Relaxed structures: F-43m TaRuSb(110) on Pnma GeS(001)

3 cells of TaRuSb(110) on 2 of GeS(001), with [1-1-2] along [010]; the film is strained by −1.1% and −4.2% in the plane and +2.6% along its normal. The learned potential PET-MAD placed the film on the substrate, for up to three pairs of terminations. DFT then relaxed up to 6 Å on each side of the interface, with the rest of the substrate held and the rest of the film rigid, and the same atoms of each slab alone.

The interface (40 Ge, 33 Ru, 40 S, 33 Sb and 33 Ta atoms), relaxed in r2SCAN+rVV10:
179
Lattice="7.2042 0 0 0 10.5188 0 0 0 60.48" pbc="T T F"
Ge 2.708 0.469 7.194
Ge 6.31 0.469 7.194
S 0.908 1.477 8.464
S 4.51 1.477 8.464
S 2.705 8.924 8.477
S 6.307 8.924 8.477
Ge 0.899 3.919 8.952
Ge 4.501 3.919 8.952
Ge 0.903 9.251 10.073
Ge 4.505 9.251 10.073
S 2.7 3.632 10.53
S 6.302 3.632 10.53
S 0.902 6.888 10.655
S 4.505 6.888 10.655
Ge 2.708 1.262 11.26
Ge 6.31 1.262 11.26
Ge 2.705 6.58 12.248
Ge 6.307 6.58 12.248
S 0.909 1.608 12.847
S 4.511 1.608 12.847
S 2.702 8.924 12.955
S 6.304 8.924 12.955
Ge 0.9 3.96 13.504
Ge 4.503 3.96 13.504
Ge 0.9 9.219 14.55
Ge 4.503 9.219 14.55
S 2.702 3.664 15.099
S 6.304 3.664 15.099
S 0.9 6.854 15.16
S 4.503 6.854 15.16
Ge 2.702 1.299 15.709
Ge 6.304 1.299 15.709
Ge 2.702 6.559 16.755
Ge 6.304 6.559 16.755
S 0.9 1.595 17.304
S 4.503 1.595 17.304
S 2.702 8.924 17.364
S 6.304 8.924 17.364
Ge 0.9 3.96 17.913
Ge 4.503 3.96 17.913
Ge 0.9 9.219 18.96
Ge 4.503 9.219 18.96
S 2.702 3.664 19.508
S 6.304 3.664 19.508
S 0.9 6.854 19.569
S 4.503 6.854 19.569
Ge 2.702 1.299 20.118
Ge 6.304 1.299 20.118
Ge 2.702 6.559 21.164
Ge 6.304 6.559 21.164
S 0.9 1.595 21.713
S 4.503 1.595 21.713
S 2.702 8.924 21.774
S 6.304 8.924 21.774
Ge 0.9 3.96 22.323
Ge 4.503 3.96 22.323
Ge 0.9 9.219 23.369
Ge 4.503 9.219 23.369
S 0.755 6.861 23.79
S 2.714 3.583 23.928
S 4.35 6.878 23.915
S 6.322 3.679 23.964
Ge 2.876 1.218 24.714
Ge 6.402 1.336 24.729
Ge 6.149 6.19 25.299
Ge 2.428 6.182 25.363
S 1.071 1.329 26.271
S 4.68 1.636 26.296
S 2.282 8.339 26.62
S 5.925 8.385 26.968
S 4.236 5.222 27.163
S 0.701 5.397 27.546
Ge 4.035 7.549 27.998
Ge 0.611 7.607 28.281
Ge 1.951 1.967 28.384
Ge 2.525 4.436 28.593
Ge 4.282 0.752 28.667
S 6.878 2.559 29.18
Ge 5.22 5.603 29.332
S 2.646 9.588 29.606
Ta 1.057 0.534 30.713
Ta 3.503 7.422 30.677
Ru 1.013 8.234 30.734
Ru 5.746 1.2 30.762
Ru 3.383 4.813 30.873
Sb 5.76 9.073 30.871
Ta 5.885 3.839 30.961
Sb 0.881 5.609 31.04
Sb 3.315 2.206 31.083
Ta 4.517 0.29 33.065
Ru 2.094 1.172 33.133
Sb 6.855 2.037 33.124
Sb 4.467 5.611 33.146
Ta 6.941 7.352 33.089
Ru 4.534 8.229 33.093
Sb 2.053 9.067 33.056
Ta 2.12 3.858 33.167
Ru 6.92 4.688 33.234
Ta 0.906 0.306 35.329
Ru 5.702 1.178 35.33
Sb 3.254 2.064 35.341
Ru 3.3 4.704 35.347
Ta 3.31 7.339 35.323
Ru 0.912 8.22 35.315
Sb 5.653 9.081 35.337
Ta 5.704 3.809 35.358
Sb 0.859 5.606 35.384
Ta 4.505 0.314 37.566
Ru 2.104 1.195 37.563
Sb 6.853 2.073 37.562
Ta 2.103 3.82 37.566
Ru 6.907 4.702 37.563
Sb 4.451 5.579 37.562
Ta 6.906 7.326 37.566
Ru 4.506 8.208 37.563
Sb 2.05 9.086 37.562
Ta 0.903 0.314 39.794
Ru 5.706 1.195 39.792
Sb 3.251 2.073 39.791
Ta 5.705 3.82 39.794
Ru 3.305 4.702 39.792
Sb 0.849 5.579 39.791
Ta 3.304 7.326 39.794
Ru 0.904 8.208 39.792
Sb 5.652 9.086 39.791
Ta 4.505 0.314 42.023
Ru 2.104 1.195 42.02
Sb 6.853 2.073 42.019
Ta 2.103 3.82 42.023
Ru 6.907 4.702 42.02
Sb 4.451 5.579 42.019
Ta 6.906 7.326 42.023
Ru 4.506 8.208 42.02
Sb 2.05 9.086 42.019
Ru 5.706 1.195 44.249
Sb 3.251 2.073 44.248
Ru 3.305 4.702 44.249
Sb 0.849 5.579 44.248
Ru 0.904 8.208 44.249
Sb 5.652 9.086 44.248
Ta 0.903 0.314 44.252
Ta 5.705 3.82 44.252
Ta 3.304 7.326 44.252
Ta 4.505 0.314 46.48
Ru 2.104 1.195 46.478
Sb 6.853 2.073 46.477
Ta 2.103 3.82 46.48
Ru 6.907 4.702 46.478
Sb 4.451 5.579 46.477
Ta 6.906 7.326 46.48
Ru 4.506 8.208 46.478
Sb 2.05 9.086 46.477
Ta 0.9 0.312 48.672
Ru 5.707 1.196 48.68
Sb 3.251 2.074 48.713
Ta 5.703 3.819 48.672
Ru 3.306 4.702 48.68
Sb 0.849 5.58 48.713
Ta 3.302 7.325 48.672
Ru 0.904 8.209 48.68
Sb 5.652 9.086 48.713
Ru 2.08 1.178 50.906
Sb 6.861 2.083 50.86
Ru 6.883 4.684 50.906
Sb 4.46 5.59 50.86
Ru 4.481 8.191 50.906
Sb 2.059 9.096 50.86
Ta 4.51 0.31 50.979
Ta 2.109 3.816 50.979
Ta 6.912 7.322 50.979
Ta 0.887 0.319 53.009
Ru 5.718 1.21 53.016
Ta 5.69 3.825 53.009
Ru 3.316 4.717 53.016
Ta 3.289 7.332 53.009
Ru 0.915 8.223 53.016
Sb 3.159 2.033 53.336
Sb 0.758 5.539 53.336
Sb 5.561 9.045 53.336

The strained slab of F-43m TaRuSb(110) alone (33 Ru, 33 Sb and 33 Ta atoms), relaxed in r2SCAN+rVV10:
99
Lattice="7.2042 0 0 0 10.5188 0 0 0 35.84" pbc="T T F"
Sb 3.021 2 6.517
Sb 0.62 5.506 6.517
Sb 5.423 9.012 6.517
Ru 5.606 1.209 6.935
Ru 3.205 4.716 6.935
Ru 0.804 8.222 6.935
Ta 0.779 0.315 6.967
Ta 5.582 3.821 6.967
Ta 3.181 7.327 6.967
Ta 4.5 0.325 8.974
Ru 2.046 1.18 9.007
Ta 2.099 3.832 8.974
Ru 6.849 4.686 9.007
Ta 6.902 7.338 8.974
Ru 4.448 8.192 9.007
Sb 6.828 2.091 9.064
Sb 4.427 5.597 9.064
Sb 2.025 9.104 9.064
Ru 5.669 1.193 11.25
Sb 3.211 2.07 11.234
Ru 3.268 4.699 11.25
Sb 0.81 5.577 11.234
Ru 0.866 8.206 11.25
Sb 5.613 9.083 11.234
Ta 0.869 0.317 11.254
Ta 5.672 3.823 11.254
Ta 3.271 7.329 11.254
Ta 4.465 0.312 13.47
Ru 2.064 1.194 13.467
Sb 6.813 2.071 13.466
Ta 2.063 3.818 13.47
Ru 6.867 4.7 13.467
Sb 4.411 5.578 13.466
Ta 6.866 7.325 13.47
Ru 4.465 8.206 13.467
Sb 2.01 9.084 13.466
Ta 0.863 0.312 15.698
Ru 5.666 1.194 15.696
Sb 3.211 2.071 15.695
Ta 5.665 3.818 15.698
Ru 3.265 4.7 15.696
Sb 0.809 5.578 15.695
Ta 3.264 7.325 15.698
Ru 0.863 8.206 15.696
Sb 5.612 9.084 15.695
Ta 4.465 0.312 17.927
Ru 2.064 1.194 17.924
Sb 6.813 2.071 17.923
Ta 2.063 3.818 17.927
Ru 6.867 4.7 17.924
Sb 4.411 5.578 17.923
Ta 6.866 7.325 17.927
Ru 4.465 8.206 17.924
Sb 2.01 9.084 17.923
Ta 0.863 0.312 20.156
Ru 5.666 1.194 20.153
Sb 3.211 2.071 20.152
Ta 5.665 3.818 20.156
Ru 3.265 4.7 20.153
Sb 0.809 5.578 20.152
Ta 3.264 7.325 20.156
Ru 0.863 8.206 20.153
Sb 5.612 9.084 20.152
Ta 4.465 0.312 22.384
Ru 2.064 1.194 22.382
Sb 6.813 2.071 22.381
Ta 2.063 3.818 22.384
Ru 6.867 4.7 22.382
Sb 4.411 5.578 22.381
Ta 6.866 7.325 22.384
Ru 4.465 8.206 22.382
Sb 2.01 9.084 22.381
Ta 0.86 0.311 24.576
Ru 5.667 1.194 24.584
Sb 3.211 2.072 24.617
Ta 5.663 3.817 24.576
Ru 3.266 4.701 24.584
Sb 0.809 5.579 24.617
Ta 3.262 7.323 24.576
Ru 0.864 8.207 24.584
Sb 5.612 9.085 24.617
Ru 2.04 1.177 26.81
Sb 6.821 2.082 26.764
Ru 6.842 4.683 26.81
Sb 4.42 5.588 26.764
Ru 4.441 8.189 26.81
Sb 2.018 9.094 26.764
Ta 4.47 0.308 26.883
Ta 2.069 3.815 26.883
Ta 6.871 7.321 26.883
Ta 0.847 0.318 28.913
Ru 5.678 1.209 28.919
Ta 5.65 3.824 28.913
Ru 3.276 4.715 28.919
Ta 3.249 7.33 28.913
Ru 0.875 8.221 28.919
Sb 3.119 2.031 29.24
Sb 0.718 5.537 29.24
Sb 5.521 9.044 29.24
